Relaxed surfaces of Mg3N8W2Mo2H2 (P-3m1)

Miller indices refer to the conventional cell with roughly a = 2.9 Å, c = 21.2 Å. A slab's termination, or an adsorbate's site, needn't be the most stable one. Unless it was free, the lattice is the bulk crystal's, which may come from another functional.

A (0001) slab (2 H, 3 Mg, 2 Mo, 8 N and 2 W atoms), relaxed in r2SCAN+rVV10:
17
Lattice="2.9078 0 0 -1.4539 2.5183 0 0 0 34.9765" pbc="T T F"
H 0 1.679 7.372
N 0 1.679 8.386
Mo 1.454 0.839 9.6
N 0 1.679 10.884
Mg 0 0 12.218
N 1.454 0.839 13.557
W 0 1.679 14.854
N 1.454 0.839 16.15
Mg 0 0 17.488
N 0 1.679 18.826
W 1.454 0.839 20.123
N 0 1.679 21.419
Mg 0 0 22.758
N 1.454 0.839 24.092
Mo 0 1.679 25.377
N 1.454 0.839 26.59
H 1.454 0.839 27.604

A (0001) slab (4 H, 6 Mg, 4 Mo, 16 N and 4 W atoms), relaxed in r2SCAN+rVV10 with the first 18 atoms held:
34
Lattice="2.9078 0 0 -1.4539 2.5183 0 0 0 56.1809" pbc="T T F"
Mg 0 0 17.488
N 0 1.679 18.826
W 1.454 0.839 20.123
N 0 1.679 21.419
Mg 0 0 22.758
N 1.454 0.839 24.093
Mo 0 1.679 25.377
N 1.454 0.839 26.592
H 1.454 0.839 27.606
H 0 1.679 28.574
N 0 1.679 29.589
Mo 1.454 0.839 30.804
N 0 1.679 32.088
Mg 0 0 33.422
N 1.454 0.839 34.761
W 0 1.679 36.058
N 1.454 0.839 37.355
Mg 0 0 38.693
H 0 1.679 7.372
N 0 1.679 8.386
Mo 1.454 0.839 9.6
N 0 1.679 10.884
Mg 0 0 12.218
N 1.454 0.839 13.557
W 0 1.679 14.854
N 1.454 0.839 16.15
N 0 1.679 40.031
W 1.454 0.839 41.327
N 0 1.679 42.624
Mg 0 0 43.963
N 1.454 0.839 45.297
Mo 0 1.679 46.581
N 1.454 0.839 47.795
H 1.454 0.839 48.809
